Relaxed crystal structures

MgGa2GeN4 (I-42m), relaxed in HSE06:
{"group": "I-42m", "cell": {"a": 4.572, "c": 8.81}, "sites": [["Mg", "2a", 0, 0, 0], ["Ga", "4d", 0, 0.5, 0.25], ["Ge", "2b", 0, 0, 0.5], ["N", "8i", 0.2315, 0.2315, 0.3742]]}

MgGa2GeN4 (Pmn21), relaxed in HSE06:
{"group": "Pmn2_1", "cell": {"a": 6.474, "b": 5.506, "c": 5.172}, "sites": [["Ga", "4b", 0.2489, 0.3324, 0], ["Mg", "2a", 0, 0.164, 0.4941], ["Ge", "2a", 0, 0.8242, 0.0009], ["N", "4b", 0.232, 0.6652, 0.8767], ["N", "2a", 0, 0.15, 0.9], ["N", "2a", 0, 0.8093, 0.3607]]}

In2GeSe (I-42d), relaxed in HSE06:
{"group": "I-42d", "cell": {"a": 6.159, "c": 12.518}, "sites": [["In", "8d", 0.2286, 0.25, 0.125], ["Ge", "4a", 0, 0, 0], ["Se", "4b", 0, 0, 0.5]]}

In2GeSe (I-42d), relaxed in HSEsol:
{"group": "I-42d", "cell": {"a": 6.089, "c": 12.381}, "sites": [["In", "8d", 0.2291, 0.25, 0.125], ["Ge", "4a", 0, 0, 0], ["Se", "4b", 0, 0, 0.5]]}

Mg2Ge2As3P (C2), relaxed in HSE06:
{"group": "C2", "cell": {"a": 12.406, "b": 5.94, "c": 5.892, "beta": 117.88}, "sites": [["Mg", "4c", 0.1207, 0, 0.8629], ["Ge", "4c", 0.1235, 0.4876, 0.3785], ["As", "2a", 0, 0.7141, 0], ["As", "4c", 0.2502, 0.7407, 0.7268], ["P", "2b", 0, 0.2746, 0.5]]}

Al2GeTe (Pna21), relaxed in HSE06:
{"group": "Pna2_1", "cell": {"a": 7.308, "b": 8.435, "c": 6.954}, "sites": [["Ge", "4a", 0.0877, 0.1237, 0], ["Te", "4a", 0.0848, 0.6253, 0.0003], ["Al", "4a", 0.0674, 0.104, 0.3526], ["Al", "4a", 0.094, 0.6475, 0.3952]]}
